Relaxed surfaces of HgGaInO4 (Imma)

Miller indices refer to the conventional cell with roughly a = 6.3 Å, b = 6.3 Å, c = 9.0 Å. A slab's termination, or an adsorbate's site, needn't be the most stable one. Unless it was free, the lattice is the bulk crystal's, which may come from another functional.

A (110) slab (8 Ga, 8 Hg, 8 In and 32 O atoms), relaxed in r2SCAN with the first 26 atoms held:
56
Lattice="8.9692 0 0 0 8.9802 0 0 0 23.2965" pbc="T T F"
O 0.135 4.415 9.063
O 4.62 8.905 9.063
O 7.18 2.501 9.175
O 2.695 6.992 9.175
Ga 2.6 0 9.275
In 0.358 2.245 9.275
Ga 7.085 4.49 9.275
In 4.843 6.735 9.275
O 2.506 1.989 9.374
O 6.99 6.479 9.374
O 0.581 0.075 9.486
O 5.066 4.565 9.486
Hg 6.024 1.014 10.394
Hg 1.539 5.504 10.394
O 2.497 0.075 11.302
O 6.982 4.565 11.302
O 0.572 1.989 11.414
O 5.057 6.479 11.414
Ga 0.477 0 11.514
In 2.72 2.245 11.514
Ga 4.962 4.49 11.514
In 7.204 6.735 11.514
O 4.867 2.501 11.614
O 0.383 6.992 11.614
O 2.943 4.415 11.725
O 7.427 8.905 11.725
Hg 5.945 5.829 6.575
O 4.492 7.191 6.625
O 4.964 1.958 6.74
O 0.308 6.393 6.734
O 6.669 0.071 6.958
O 0.133 2.62 7.047
O 2.254 4.759 6.993
In 2.334 6.879 7.044
In 7.043 2.145 7.057
O 7.206 4.396 7.132
Ga 4.711 0.131 7.156
Ga 0.364 4.527 7.172
O 2.743 8.945 7.276
Hg 3.564 3.256 7.667
Hg 8.251 7.937 8.012
Hg 8.271 3.431 12.769
Hg 3.968 7.75 13.073
O 4.817 4.45 13.508
Ga 7.183 0.036 13.616
Ga 2.848 4.624 13.637
O 0.369 8.887 13.645
In 0.521 6.634 13.735
O 7.429 7.117 13.743
O 5.288 0.27 13.752
In 5.225 2.387 13.751
O 0.887 4.557 13.809
O 7.254 1.89 14.08
O 2.599 6.448 14.065
Hg 1.619 1.341 14.213
O 3.066 2.708 14.186

A (110) slab (8 Ga, 8 Hg, 8 In and 32 O atoms), relaxed in r2SCAN with the first 15 atoms held:
56
Lattice="8.9692 0 0 0 8.9802 0 0 0 23.2965" pbc="T T F"
Hg 5.945 5.829 6.579
O 4.492 7.191 6.629
O 4.964 1.958 6.744
O 0.308 6.393 6.739
O 6.669 0.071 6.962
O 2.254 4.759 6.997
In 2.334 6.879 7.048
In 7.043 2.145 7.062
O 0.133 2.62 7.051
O 7.206 4.396 7.136
Ga 4.711 0.131 7.16
Ga 0.364 4.527 7.176
O 2.743 8.945 7.28
Hg 3.564 3.256 7.671
Hg 8.251 7.937 8.016
O 0.097 4.438 9.126
O 4.656 8.852 9.113
O 2.535 2.004 9.243
In 0.392 2.248 9.195
O 7.209 2.522 9.185
O 2.729 6.967 9.165
Ga 2.618 8.973 9.237
O 0.601 0.078 9.393
Ga 7.065 4.486 9.393
O 6.972 6.497 9.404
O 5.083 4.572 9.539
In 4.805 6.727 9.513
Hg 6.054 1.022 10.387
Hg 1.567 5.492 10.409
O 2.538 0.08 11.243
In 2.847 2.2 11.291
O 0.675 1.998 11.387
O 7.049 4.56 11.394
Ga 0.591 8.948 11.358
Ga 5.028 4.52 11.57
O 5.076 6.508 11.588
In 7.209 6.736 11.608
O 0.417 7.003 11.605
O 7.581 8.943 11.621
O 4.901 2.483 11.66
O 2.956 4.312 11.687
Hg 8.432 3.391 12.745
Ga 7.373 0.095 13.535
O 4.858 4.45 13.526
Ga 2.896 4.545 13.618
O 0.479 8.903 13.642
O 5.442 0.252 13.676
In 0.618 6.67 13.711
Hg 4.143 7.72 13.672
In 5.274 2.385 13.775
O 0.966 4.593 13.819
O 7.519 7.168 13.755
O 7.313 1.919 14.048
O 2.696 6.394 14.086
Hg 1.752 1.345 14.175
O 3.17 2.717 14.363

A (110) slab with H2O added as an adsorbate (8 Ga, 2 H, 8 Hg, 8 In and 33 O atoms), relaxed in r2SCAN with the first 15 atoms held:
59
Lattice="8.9692 0 0 0 8.9802 0 0 0 23.2965" pbc="T T F"
Hg 5.945 5.829 6.579
O 4.492 7.191 6.629
O 4.964 1.958 6.744
O 0.308 6.393 6.739
O 6.669 0.071 6.962
O 2.254 4.759 6.997
In 2.334 6.879 7.048
In 7.043 2.145 7.062
O 0.133 2.62 7.051
O 7.206 4.396 7.136
Ga 4.711 0.131 7.16
Ga 0.364 4.527 7.176
O 2.743 8.945 7.28
Hg 3.564 3.256 7.671
Hg 8.251 7.937 8.016
O 0.094 4.452 9.128
O 4.676 8.851 9.117
Ga 2.65 0.018 9.238
In 0.43 2.279 9.191
O 7.234 2.51 9.183
O 2.726 6.982 9.155
O 0.595 0.092 9.341
O 2.556 2.008 9.304
Ga 7.061 4.481 9.375
O 6.979 6.511 9.426
O 5.091 4.575 9.483
In 4.798 6.722 9.504
Hg 6.119 0.99 10.399
Hg 1.536 5.568 10.423
O 2.497 0.029 11.234
Ga 0.557 8.921 11.24
O 0.641 1.94 11.395
In 2.82 2.139 11.426
O 7.012 4.543 11.374
Ga 4.98 4.484 11.532
O 4.925 2.468 11.59
O 2.925 4.31 11.596
O 5.03 6.456 11.574
In 7.171 6.714 11.619
O 0.407 7.037 11.685
O 7.616 8.942 11.732
Hg 8.343 3.308 12.644
O 4.742 4.356 13.532
Ga 2.804 4.504 13.506
In 5.216 2.302 13.7
O 7.376 7.012 13.709
Hg 4.103 7.657 13.689
Ga 7.341 8.967 13.676
O 5.422 0.179 13.763
O 2.985 2.457 13.767
O 0.889 4.538 13.837
In 0.516 6.634 13.81
O 2.627 6.343 13.995
O 7.254 1.896 14.058
Hg 1.545 1.154 14.333
O 0.18 8.679 14.428
H 0.449 3.533 15.308
H 8.348 2.433 15.428
O 0.22 2.737 15.834

A (110) slab with H2O added as an adsorbate (8 Ga, 2 H, 8 Hg, 8 In and 33 O atoms), relaxed in r2SCAN with the first 15 atoms held:
59
Lattice="8.9692 0 0 0 8.9802 0 0 0 23.2965" pbc="T T F"
Hg 5.945 5.829 6.579
O 4.492 7.191 6.629
O 4.964 1.958 6.744
O 0.308 6.393 6.739
O 6.669 0.071 6.962
O 2.254 4.759 6.997
In 2.334 6.879 7.048
In 7.043 2.145 7.062
O 0.133 2.62 7.051
O 7.206 4.396 7.136
Ga 4.711 0.131 7.16
Ga 0.364 4.527 7.176
O 2.743 8.945 7.28
Hg 3.564 3.256 7.671
Hg 8.251 7.937 8.016
O 0.09 4.45 9.129
O 4.678 8.853 9.123
Ga 2.655 0.019 9.238
In 0.423 2.278 9.194
O 7.228 2.509 9.185
O 2.731 6.985 9.158
O 0.602 0.089 9.335
O 2.555 2.008 9.297
Ga 7.058 4.476 9.393
O 6.982 6.508 9.432
O 5.092 4.574 9.504
In 4.801 6.722 9.517
Hg 6.104 1.008 10.418
Hg 1.526 5.569 10.408
O 2.497 0.041 11.246
Ga 0.555 8.925 11.227
O 0.632 1.941 11.391
In 2.816 2.16 11.407
O 7.019 4.538 11.392
O 4.918 2.472 11.627
O 2.925 4.325 11.588
Ga 4.988 4.486 11.557
O 5.041 6.466 11.59
In 7.181 6.71 11.62
O 0.416 7.045 11.69
O 7.616 8.93 11.725
Hg 8.356 3.316 12.718
O 4.71 4.366 13.544
Ga 2.782 4.52 13.494
O 7.39 7.018 13.722
Hg 4.099 7.66 13.686
Ga 7.344 8.971 13.665
O 5.423 0.172 13.769
In 5.182 2.287 13.759
O 2.942 2.453 13.757
O 0.893 4.545 13.823
In 0.518 6.625 13.809
O 7.287 1.868 14.048
O 2.623 6.357 14.029
Hg 1.529 1.137 14.252
O 0.19 8.684 14.458
H 6.612 2.635 15.716
H 5.665 3.859 15.841
O 5.697 2.899 15.953

A (110) slab with H2O added as an adsorbate (8 Ga, 2 H, 8 Hg, 8 In and 33 O atoms), relaxed in r2SCAN with the first 15 atoms held:
59
Lattice="8.9692 0 0 0 8.9802 0 0 0 23.2965" pbc="T T F"
Hg 5.945 5.829 6.579
O 4.492 7.191 6.629
O 4.964 1.958 6.744
O 0.308 6.393 6.739
O 6.669 0.071 6.962
O 2.254 4.759 6.997
In 2.334 6.879 7.048
In 7.043 2.145 7.062
O 0.133 2.62 7.051
O 7.206 4.396 7.136
Ga 4.711 0.131 7.16
Ga 0.364 4.527 7.176
O 2.743 8.945 7.28
Hg 3.564 3.256 7.671
Hg 8.251 7.937 8.016
O 0.097 4.452 9.132
O 4.673 8.853 9.118
Ga 2.647 0.013 9.237
In 0.421 2.274 9.194
O 7.231 2.513 9.183
O 2.725 6.982 9.16
O 0.599 0.081 9.347
O 2.549 2.003 9.29
Ga 7.066 4.484 9.386
O 6.987 6.516 9.437
O 5.097 4.583 9.476
In 4.802 6.725 9.504
Hg 6.114 0.992 10.394
Hg 1.502 5.594 10.438
O 2.499 0.038 11.247
Ga 0.556 8.916 11.245
O 0.637 1.936 11.391
In 2.816 2.16 11.395
O 7.012 4.544 11.383
Ga 4.98 4.492 11.519
O 4.915 2.482 11.573
O 2.933 4.326 11.577
O 5.03 6.465 11.576
In 7.173 6.714 11.634
O 0.404 7.044 11.746
O 7.609 8.939 11.713
Hg 8.371 3.33 12.696
O 4.733 4.365 13.532
Ga 2.794 4.516 13.485
Ga 7.319 0.028 13.647
O 5.393 0.204 13.725
In 5.221 2.32 13.679
O 7.332 7.062 13.727
Hg 4.083 7.674 13.66
O 2.978 2.461 13.762
O 0.91 4.52 13.798
In 0.517 6.632 13.9
O 7.246 1.911 14.037
O 2.631 6.348 14.025
Hg 1.536 1.164 14.227
O 0.174 8.732 14.394
H 7.621 6.165 15.45
H 8.574 4.983 15.777
O 8.469 5.939 15.887

A (110) slab with NH3 added as an adsorbate (8 Ga, 3 H, 8 Hg, 8 In, 1 N and 32 O atoms), relaxed in r2SCAN with the first 15 atoms held:
60
Lattice="8.9692 0 0 0 8.9802 0 0 0 23.2965" pbc="T T F"
Hg 5.945 5.829 6.579
O 4.492 7.191 6.629
O 4.964 1.958 6.744
O 0.308 6.393 6.739
O 6.669 0.071 6.962
O 2.254 4.759 6.997
In 2.334 6.879 7.048
In 7.043 2.145 7.062
O 0.133 2.62 7.051
O 7.206 4.396 7.136
Ga 4.711 0.131 7.16
Ga 0.364 4.527 7.176
O 2.743 8.945 7.28
Hg 3.564 3.256 7.671
Hg 8.251 7.937 8.016
O 0.089 4.434 9.115
O 4.658 8.835 9.101
In 0.433 2.244 9.193
O 7.236 2.521 9.176
O 2.732 6.976 9.15
Ga 2.624 0.018 9.251
O 2.563 2.013 9.334
Ga 7.061 4.482 9.341
O 0.599 0.073 9.396
O 6.966 6.493 9.38
O 5.091 4.571 9.479
In 4.799 6.717 9.481
Hg 6.05 1.025 10.323
Hg 1.568 5.502 10.34
O 2.527 0.022 11.243
O 0.63 1.967 11.391
O 7.022 4.563 11.359
Ga 0.591 8.932 11.38
In 2.804 2.128 11.487
Ga 4.992 4.486 11.511
O 4.93 2.493 11.576
O 2.952 4.337 11.593
O 5.056 6.471 11.562
In 7.184 6.725 11.57
O 0.383 6.967 11.579
O 7.548 8.914 11.595
Hg 8.31 3.312 12.594
Ga 7.301 0.032 13.484
O 4.815 4.385 13.53
Ga 2.857 4.457 13.49
O 0.506 8.868 13.538
O 5.384 0.191 13.623
Hg 4.06 7.663 13.569
In 5.173 2.304 13.678
O 2.955 2.49 13.743
In 0.591 6.651 13.656
O 7.486 7.128 13.752
O 0.875 4.539 13.856
O 2.646 6.303 14.03
O 7.269 1.851 14.065
Hg 1.013 1.471 14.684
H 0.829 3.884 15.253
N 0.876 3.124 16.03
H 0.017 3.098 16.565
H 1.667 3.263 16.646

A (110) slab with NH3 added as an adsorbate (8 Ga, 3 H, 8 Hg, 8 In, 1 N and 32 O atoms), relaxed in r2SCAN with the first 15 atoms held:
60
Lattice="8.9692 0 0 0 8.9802 0 0 0 23.2965" pbc="T T F"
Hg 5.945 5.829 6.579
O 4.492 7.191 6.629
O 4.964 1.958 6.744
O 0.308 6.393 6.739
O 6.669 0.071 6.962
O 2.254 4.759 6.997
In 2.334 6.879 7.048
In 7.043 2.145 7.062
O 0.133 2.62 7.051
O 7.206 4.396 7.136
Ga 4.711 0.131 7.16
Ga 0.364 4.527 7.176
O 2.743 8.945 7.28
Hg 3.564 3.256 7.671
Hg 8.251 7.937 8.016
O 0.107 4.456 9.136
O 4.663 8.854 9.113
Ga 2.631 0.006 9.243
In 0.417 2.267 9.203
O 7.234 2.517 9.18
O 2.708 6.98 9.166
O 2.54 1.993 9.286
O 0.588 0.061 9.38
Ga 7.079 4.495 9.36
O 5.109 4.594 9.434
O 6.995 6.523 9.414
In 4.798 6.733 9.472
Hg 6.089 1.014 10.381
Hg 1.456 5.644 10.484
O 2.491 0.034 11.259
Ga 0.549 8.915 11.289
O 0.626 1.929 11.403
In 2.812 2.168 11.388
O 7.014 4.567 11.358
O 4.91 2.51 11.546
O 2.948 4.345 11.52
Ga 4.98 4.512 11.464
O 5.041 6.488 11.535
In 7.174 6.722 11.606
O 7.574 8.922 11.699
O 0.367 7.041 11.883
Hg 8.416 3.433 12.688
Ga 2.84 4.553 13.431
O 4.76 4.426 13.478
Ga 7.282 0.168 13.603
Hg 4.128 7.742 13.645
O 5.365 0.33 13.72
In 5.219 2.411 13.667
O 2.984 2.503 13.739
O 0.986 4.541 13.729
O 7.028 7.205 13.718
O 7.248 2.021 13.987
O 2.728 6.371 14.014
In 0.636 6.638 14.058
Hg 1.492 1.246 14.177
O 0.118 8.803 14.266
H 7.228 6.745 14.589
N 8.429 6.292 15.771
H 8.589 5.376 16.172
H 8.559 6.976 16.506

A (110) slab with NH3 added as an adsorbate (8 Ga, 3 H, 8 Hg, 8 In, 1 N and 32 O atoms), relaxed in r2SCAN with the first 15 atoms held:
60
Lattice="8.9692 0 0 0 8.9802 0 0 0 23.2965" pbc="T T F"
Hg 5.945 5.829 6.579
O 4.492 7.191 6.629
O 4.964 1.958 6.744
O 0.308 6.393 6.739
O 6.669 0.071 6.962
O 2.254 4.759 6.997
In 2.334 6.879 7.048
In 7.043 2.145 7.062
O 0.133 2.62 7.051
O 7.206 4.396 7.136
Ga 4.711 0.131 7.16
Ga 0.364 4.527 7.176
O 2.743 8.945 7.28
Hg 3.564 3.256 7.671
Hg 8.251 7.937 8.016
O 0.088 4.45 9.128
O 4.678 8.853 9.122
Ga 2.657 0.02 9.237
In 0.426 2.279 9.194
O 7.228 2.509 9.185
O 2.73 6.986 9.157
O 0.605 0.092 9.33
O 2.559 2.009 9.302
Ga 7.055 4.474 9.392
O 6.978 6.506 9.424
O 5.089 4.571 9.505
In 4.799 6.719 9.512
Hg 6.09 1.023 10.423
Hg 1.522 5.569 10.401
O 2.498 0.039 11.246
Ga 0.553 8.928 11.22
O 0.635 1.941 11.389
In 2.823 2.157 11.413
O 7.017 4.544 11.391
O 2.922 4.326 11.58
Ga 4.984 4.49 11.561
O 5.036 6.471 11.585
In 7.176 6.714 11.611
O 4.921 2.475 11.653
O 0.413 7.049 11.683
O 7.611 8.931 11.713
Hg 8.345 3.311 12.716
O 4.695 4.382 13.545
Ga 2.77 4.525 13.482
Ga 7.334 8.978 13.649
O 2.922 2.461 13.749
O 7.383 7.023 13.715
Hg 4.096 7.664 13.664
O 5.42 0.177 13.782
In 5.201 2.315 13.796
O 0.885 4.551 13.823
In 0.508 6.628 13.797
O 7.29 1.872 14.039
O 2.614 6.365 14.023
Hg 1.506 1.146 14.232
O 0.178 8.686 14.465
N 5.33 2.654 16.092
H 6.319 2.463 16.227
H 5.155 3.634 16.279
H 4.786 2.084 16.727

A (110) slab with NH3 added as an adsorbate (8 Ga, 3 H, 8 Hg, 8 In, 1 N and 32 O atoms), relaxed in r2SCAN with the first 15 atoms held:
60
Lattice="8.9692 0 0 0 8.9802 0 0 0 23.2965" pbc="T T F"
Hg 5.945 5.829 6.579
O 4.492 7.191 6.629
O 4.964 1.958 6.744
O 0.308 6.393 6.739
O 6.669 0.071 6.962
O 2.254 4.759 6.997
In 2.334 6.879 7.048
In 7.043 2.145 7.062
O 0.133 2.62 7.051
O 7.206 4.396 7.136
Ga 4.711 0.131 7.16
Ga 0.364 4.527 7.176
O 2.743 8.945 7.28
Hg 3.564 3.256 7.671
Hg 8.251 7.937 8.016
O 0.097 4.452 9.133
O 4.673 8.853 9.117
Ga 2.646 0.012 9.237
In 0.419 2.273 9.195
O 7.23 2.514 9.182
O 2.726 6.983 9.16
O 0.599 0.078 9.349
O 2.545 2.002 9.286
Ga 7.067 4.486 9.388
O 6.99 6.517 9.445
O 5.099 4.585 9.473
In 4.803 6.727 9.506
Hg 6.119 0.987 10.39
Hg 1.49 5.608 10.441
O 2.501 0.04 11.245
Ga 0.557 8.915 11.247
O 0.634 1.935 11.393
In 2.812 2.162 11.388
O 7.01 4.54 11.385
Ga 4.979 4.491 11.515
O 4.912 2.481 11.562
O 2.931 4.329 11.566
O 5.029 6.463 11.579
In 7.174 6.711 11.644
O 7.609 8.941 11.715
O 0.41 7.049 11.765
Hg 8.363 3.327 12.709
O 4.723 4.358 13.53
Ga 2.786 4.519 13.47
Ga 7.313 0.021 13.647
Hg 4.073 7.664 13.649
O 5.384 0.194 13.728
In 5.211 2.312 13.664
O 2.971 2.454 13.75
O 7.336 7.062 13.731
O 0.91 4.507 13.799
In 0.486 6.617 13.931
O 7.23 1.904 14.042
O 2.621 6.343 14.037
Hg 1.518 1.173 14.22
O 0.155 8.75 14.437
N 8.871 6.111 16.12
H 7.867 6.253 16.092
H 0.097 5.126 16.251
H 0.296 6.648 16.881

A (110) slab (8 Ga, 8 Hg, 8 In and 32 O atoms), relaxed in r2SCAN with the first 15 atoms held:
56
Lattice="8.9692 0 0 0 8.9802 0 0 0 23.2965" pbc="T T F"
Hg 5.945 5.829 6.579
O 4.492 7.191 6.629
O 4.964 1.958 6.744
O 0.308 6.393 6.739
O 6.669 0.071 6.962
O 2.254 4.759 6.997
In 2.334 6.879 7.048
In 7.043 2.145 7.062
O 0.133 2.62 7.051
O 7.206 4.396 7.136
Ga 4.711 0.131 7.16
Ga 0.364 4.527 7.176
O 2.743 8.945 7.28
Hg 3.564 3.256 7.671
Hg 8.251 7.937 8.016
O 0.093 4.452 9.129
O 4.674 8.852 9.12
Ga 2.651 0.019 9.237
In 0.421 2.28 9.195
O 7.228 2.511 9.183
O 2.728 6.985 9.159
O 0.599 0.091 9.337
O 2.55 2.008 9.295
Ga 7.06 4.478 9.392
O 6.982 6.51 9.432
O 5.092 4.577 9.489
In 4.8 6.721 9.51
Hg 6.114 0.992 10.4
Hg 1.524 5.571 10.418
O 2.496 0.043 11.245
Ga 0.552 8.926 11.231
O 0.631 1.944 11.395
In 2.811 2.16 11.404
O 7.017 4.534 11.389
Ga 4.986 4.485 11.538
O 4.915 2.472 11.587
O 2.929 4.323 11.594
O 5.034 6.459 11.585
In 7.177 6.707 11.623
O 0.412 7.046 11.691
O 7.611 8.932 11.721
Hg 8.36 3.32 12.742
O 4.728 4.348 13.541
Ga 2.791 4.512 13.503
O 5.409 0.178 13.739
In 5.223 2.301 13.692
O 7.387 7.027 13.72
Hg 4.091 7.661 13.678
Ga 7.333 8.977 13.662
O 2.969 2.453 13.773
O 0.902 4.544 13.816
In 0.513 6.624 13.813
O 7.249 1.88 14.041
O 2.623 6.351 14.019
Hg 1.544 1.141 14.254
O 0.19 8.7 14.43
